Relaxed structures: Fm-3m Na2O(111) on P-3m1 Pr2O3(0001)

1 cell of Na2O(111) on 1 of Pr2O3(0001), with [1-10] along [11-20]; the film is strained by +0.5% and +0.5% in the plane and −0.3% along its normal. The learned potential PET-MAD placed the film on the substrate, for up to three pairs of terminations. DFT then relaxed up to 6 Å on each side of the interface, with the rest of the substrate held and the rest of the film rigid, and the same atoms of each slab alone.

The interface (12 Na, 15 O and 6 Pr atoms), relaxed in r2SCAN+rVV10:
33
Lattice="3.8818 0 0 -1.9409 3.3617 0 0 0 50.4" pbc="T T F"
O -0.001 2.239 7.629
Pr 1.939 1.116 8.286
O 0.003 0.006 9.839
Pr -0.002 2.24 11.354
O 1.943 1.121 12.037
O 0 2.241 13.828
Pr 1.941 1.121 14.477
O 0 0 15.964
Pr 0 2.241 17.451
O 1.941 1.121 18.101
O 0 2.241 19.87
Pr 1.941 1.121 20.522
O 3.881 0 22.016
Pr -0.001 2.243 23.505
O 1.94 1.123 24.137
Na -0.001 0.003 25.633
O -0.001 2.244 26.202
Na 1.939 1.124 26.887
Na -0.002 2.245 28.549
O 1.939 1.125 29.317
Na -0.002 0.005 30.11
Na 1.939 1.126 31.696
O -0.002 0.005 32.482
Na -0.002 2.246 33.268
Na -0.002 0.005 34.84
O -0.002 2.246 35.627
Na 1.939 1.126 36.413
Na -0.002 2.246 37.985
O 1.942 1.124 38.769
Na 3.88 0.002 39.542
Na 1.945 1.124 41.118
O 0.003 0.004 41.919
Na 0.004 2.241 42.736

The strained slab of Fm-3m Na2O(111) alone (12 Na and 6 O atoms), relaxed in r2SCAN+rVV10:
18
Lattice="3.8818 0 0 -1.9409 3.3617 0 0 0 30.72" pbc="T T F"
Na -0.003 0.007 6.671
O -0.003 2.248 7.478
Na 1.938 1.128 8.264
Na -0.003 2.248 9.844
O 1.938 1.127 10.634
Na -0.003 0.006 11.418
Na 1.937 1.127 12.996
O -0.003 0.006 13.782
Na -0.003 2.247 14.569
Na -0.003 0.006 16.141
O -0.003 2.247 16.927
Na 1.937 1.127 17.713
Na -0.003 2.247 19.285
O 1.941 1.125 20.069
Na 3.878 0.003 20.843
Na 1.944 1.125 22.418
O 0.002 0.005 23.22
Na 0.002 2.242 24.036
